Relaxed structures from a DFT study of a free-standing (112) film of 8 cation layers cut from tetragonal (P42/nmc) Hf0.5Zr0.5O2; indexed on a 3.6 × 3.6 × 5.2 Å cell, Hf and Zr in alternate planes, with 3 H2O taken up on each face per 37 Å² cell

They can include metastable forms, forms that only their symmetry keeps from distorting, and reference structures, such as a clean host or a free molecule. Many lattices were held, and may come from another functional. Learned potentials proposed many of the starting structures, and made any amorphous part.

A film (12 H, 8 Hf, 38 O and 8 Zr atoms), relaxed in r2SCAN+rVV10:
66
Lattice="5.0625 0 0 0 7.2434 0 0 0 31.9" pbc="T T F"
O 0.237 5.917 7.031
H 3.279 7.167 7.001
H 0.734 5.074 7.092
H 0.945 6.586 7.108
H 2.084 2.999 7.251
O 2.597 0.355 7.529
O 1.764 3.71 7.815
H 4.422 5.74 8.445
H 0.42 1.842 8.484
O 0.599 1.33 9.28
O 3.837 5.659 9.253
Zr 2.461 0.325 9.537
Hf 2.43 4.122 9.668
O 3.289 2.27 9.828
O 1.354 5.884 9.865
O 0.953 3.676 10.982
O 3.683 0.119 11.224
Hf 4.825 2.067 11.201
Zr 5.038 5.773 11.371
O 3.571 4.273 11.494
O 1.152 0.575 11.596
O 3.82 2.047 12.98
O 1.218 5.567 12.987
Hf 2.502 0.456 13.149
Zr 2.59 4.021 13.315
O 3.766 6.048 13.429
O 1.368 2.39 13.457
O 1.334 0.218 14.829
O 3.924 3.897 14.838
Hf 0.028 5.883 14.981
Zr 0.104 2.251 15.054
O 3.886 0.649 15.226
O 1.378 4.31 15.236
O 1.358 2.125 16.674
O 3.916 5.709 16.668
Zr 2.639 0.523 16.853
Hf 2.565 4.136 16.915
O 3.87 2.556 17.074
O 1.404 6.119 17.069
O 3.91 0.385 18.445
O 1.248 3.968 18.475
Zr 0.066 5.996 18.59
Hf 5.042 2.322 18.752
O 1.3 0.731 18.92
O 3.764 4.446 18.917
O 3.695 2.197 20.307
O 1.054 5.747 20.407
Zr 2.517 4.242 20.53
Hf 2.304 0.705 20.7
O 1.163 2.655 20.678
O 3.498 6.341 20.917
O 3.897 4.133 22.035
O 0.77 0.503 22.074
Hf 4.973 5.895 22.233
Zr 5.002 2.448 22.364
O 3.142 1.441 22.622
O 1.318 4.358 22.646
H 2.96 0.931 23.419
H 1.901 4.277 23.455
O 4.308 6.304 24.087
O 0.076 2.42 24.371
H 4.627 7.016 24.651
H 3.484 3.432 24.793
H 3.275 4.944 24.808
H 0.757 2.853 24.899
O 2.777 4.102 24.869

A film (12 H, 8 Hf, 38 O and 8 Zr atoms), relaxed in r2SCAN+rVV10:
66
Lattice="5.0625 0 0 0 7.2434 0 0 0 31.7" pbc="T T F"
H 2.022 3.88 6.982
H 3.464 7.007 7.059
H 1.53 6.05 7.605
O 2.053 4.469 7.737
O 1.344 7.029 7.708
H 0.32 7.122 7.763
O 3.911 7.143 7.899
H 0.467 2.199 8.517
H 4.395 5.492 8.593
O 1.166 2.139 9.181
O 4.414 4.821 9.299
Zr 2.56 0.413 9.481
O 3.639 2.223 9.6
Hf 2.51 3.914 9.656
O 1.885 5.835 10.162
O 4.357 0.062 10.567
Hf 5.003 2.041 11.133
Zr 0.017 5.562 11.255
O 1.75 0.95 11.441
O 1.251 3.674 11.363
O 3.794 3.905 11.509
O 4.277 1.513 12.927
O 1.252 5.864 12.929
O 3.782 6.032 13.058
Zr 2.512 4.16 13.165
Hf 2.483 0.429 13.276
O 1.784 2.363 13.797
O 4.33 3.876 14.257
Hf 5.025 5.817 14.766
Zr 5.023 2.079 14.897
O 1.228 0.232 15.001
O 3.757 0.381 15.133
O 1.778 4.737 15.123
O 1.224 2.394 16.571
O 4.309 5.281 16.581
O 3.759 2.542 16.701
Zr 2.491 0.696 16.804
Hf 2.495 4.201 16.937
O 1.798 6.143 17.444
O 4.316 0.412 17.904
Hf 5.014 2.345 18.427
Zr 5.044 5.859 18.538
O 1.251 3.985 18.645
O 1.745 1.26 18.777
O 3.785 4.153 18.775
O 1.263 6.111 20.196
O 4.281 1.822 20.263
O 3.783 6.342 20.34
Zr 2.55 4.452 20.448
Hf 2.472 0.73 20.57
O 1.825 2.709 21.136
O 4.416 4.179 21.542
Hf 5.041 6.101 22.048
O 1.107 0.549 22.104
Zr 0.029 2.357 22.224
O 1.883 5.195 22.404
O 3.696 0.632 22.525
H 1.864 4.524 23.111
H 2.995 0.574 23.186
O 1.379 2.872 23.805
H 2.851 2.893 23.942
O 3.875 2.986 23.996
O 4.59 5.546 23.969
H 4.061 3.965 24.1
H 0.933 3.008 24.645
H 4.532 6.141 24.718

A film (12 H, 8 Hf, 38 O and 8 Zr atoms), relaxed in r2SCAN+rVV10:
66
Lattice="5.0625 0 0 0 7.2434 0 0 0 31.8" pbc="T T F"
H 2.646 0.454 6.975
H 1.605 3.42 7.138
H 3.535 2.443 7.655
O 3.047 0.852 7.751
O 3.725 3.42 7.773
H 4.745 3.506 7.842
O 1.171 3.517 7.99
H 4.595 5.77 8.53
H 0.679 1.887 8.676
O 3.927 5.713 9.224
O 0.659 1.194 9.363
Hf 2.531 4.032 9.543
O 1.462 5.838 9.64
Zr 2.604 0.295 9.693
O 3.25 2.228 10.207
O 0.772 3.656 10.644
Zr 0.108 5.654 11.19
Hf 0.026 1.917 11.31
O 3.86 0.071 11.424
O 3.325 4.586 11.47
O 1.324 0.284 11.57
O 3.86 2.229 12.958
O 0.798 5.11 13.005
O 1.327 2.383 13.099
Hf 2.593 0.546 13.211
Zr 2.63 4.052 13.32
O 3.343 6.005 13.834
O 0.802 0.225 14.321
Zr 0.089 2.185 14.826
Hf 0.081 5.684 14.95
O 3.301 1.132 15.146
O 3.879 3.871 15.065
O 1.353 4.003 15.205
O 3.885 6.006 16.597
O 0.769 1.633 16.657
O 1.348 6.138 16.739
Hf 2.613 4.325 16.852
Zr 2.622 0.58 16.977
O 3.333 2.54 17.483
O 0.814 4.003 17.97
Zr 0.099 5.957 18.483
Hf 0.064 2.219 18.591
O 3.86 0.382 18.705
O 1.331 0.536 18.844
O 3.332 4.898 18.797
O 3.857 2.481 20.233
O 0.796 5.424 20.333
O 1.331 2.696 20.38
Hf 2.559 0.849 20.494
Zr 2.642 4.354 20.613
O 3.305 6.353 21.161
O 0.72 0.539 21.596
Zr 0.076 2.472 22.111
O 3.996 4.172 22.164
Hf 0.003 5.978 22.259
O 3.193 1.572 22.442
O 1.399 4.297 22.577
H 3.214 0.879 23.128
H 2.065 4.238 23.273
O 3.709 6.493 23.816
H 2.221 6.503 23.961
O 1.201 6.59 24.027
H 1.011 0.324 24.145
O 0.524 1.918 24.052
H 4.144 6.586 24.667
H 0.103 2.301 24.825
